Relaxed crystal structures

CaMg3 (Fm-3m), relaxed in r2SCAN:
{"group": "Fm-3m", "cell": {"a": 7.462}, "sites": [["Ca", "4a", 0, 0, 0], ["Mg", "4b", 0.5, 0.5, 0.5], ["Mg", "8c", 0.25, 0.25, 0.25]]}

La6Mg23Sb (Fm-3m), relaxed in r2SCAN:
{"group": "Fm-3m", "cell": {"a": 14.712}, "sites": [["La", "24e", 0.2832, 0, 0], ["Mg", "4a", 0, 0, 0], ["Mg", "24d", 0, 0.25, 0.25], ["Mg", "32f", 0.1239, 0.1239, 0.1239], ["Mg", "32f", 0.328, 0.328, 0.328], ["Sb", "4b", 0.5, 0.5, 0.5]]}

LaMgGa (P-62m), relaxed in HSEsol:
{"group": "P-62m", "cell": {"a": 7.525, "c": 4.59}, "sites": [["La", "3f", 0.4233, 0, 0], ["Mg", "3g", 0.7573, 0, 0.5], ["Ga", "1a", 0, 0, 0], ["Ga", "2d", "1/3", "2/3", 0.5]]}
